Relaxed surfaces of Ta2Mg4O9 (P-3c1)

Miller indices refer to the conventional cell with roughly a = 5.2 Å, c = 14.0 Å. A slab's termination, or an adsorbate's site, needn't be the most stable one. Unless it was free, the lattice is the bulk crystal's, which may come from another functional.

A (0001) slab with OH added as an adsorbate (1 H, 8 Mg, 19 O and 4 Ta atoms, net moment 1 μB), relaxed in r2SCAN with the first 21 atoms held:
32
Lattice="5.1557 0 0 -2.5778 4.465 0 0 0 28.4728" pbc="T T F"
Mg 0 2.977 6.829
O 1.676 0.123 7.152
O 4.211 1.39 7.152
O 1.846 2.952 7.152
Ta 0 0 7.986
Mg 2.578 1.488 8.496
O 0.749 1.307 9.471
O -1.82 3.163 9.471
O 1.071 4.46 9.471
Mg 0 2.977 10.355
Ta 0 0 10.971
O -0.738 1.544 11.8
O 1.61 3.054 11.8
O -0.872 4.332 11.8
Mg 2.578 1.488 12.74
Mg 0 2.977 13.233
O 3.45 0.133 14.172
O 0.968 1.411 14.172
O 3.316 2.921 14.172
Ta 0 0 15.002
Mg 2.578 1.488 15.618
O -0.739 1.3 16.488
O 1.806 3.169 16.487
O -1.083 4.447 16.487
Mg -0.012 2.972 17.539
Ta 2.554 4.463 18.014
O 0.775 1.489 18.802
O -1.685 3.018 18.775
O 0.872 4.384 18.812
Mg 2.566 1.485 19.547
O 2.557 1.636 21.508
H 2.031 2.326 21.932

A (0001) slab (8 Mg, 18 O and 4 Ta atoms), relaxed in HSE06+D4 with the first 21 atoms held:
30
Lattice="5.1557 0 0 -2.5778 4.465 0 0 0 28.4728" pbc="T T F"
Mg 0 2.977 6.829
O 1.676 0.123 7.152
O 4.211 1.39 7.152
O 1.846 2.952 7.152
Ta 0 0 7.986
Mg 2.578 1.488 8.496
O 0.749 1.307 9.471
O -1.82 3.163 9.471
O 1.071 4.46 9.471
Mg 0 2.977 10.355
Ta 0 0 10.971
O -0.738 1.544 11.8
O 1.61 3.054 11.8
O -0.872 4.332 11.8
Mg 2.578 1.488 12.74
Mg 0 2.977 13.233
O 3.45 0.133 14.172
O 0.968 1.411 14.172
O 3.316 2.921 14.172
Ta 0 0 15.002
Mg 2.578 1.488 15.618
O 1.501 0.007 16.493
O 4.399 1.296 16.493
O 1.834 3.162 16.493
Mg 0 2.977 17.456
Ta 0 0 17.972
O 0.735 1.511 18.795
O -1.637 3.073 18.795
O 0.902 4.346 18.795
Mg 2.578 1.488 19.108
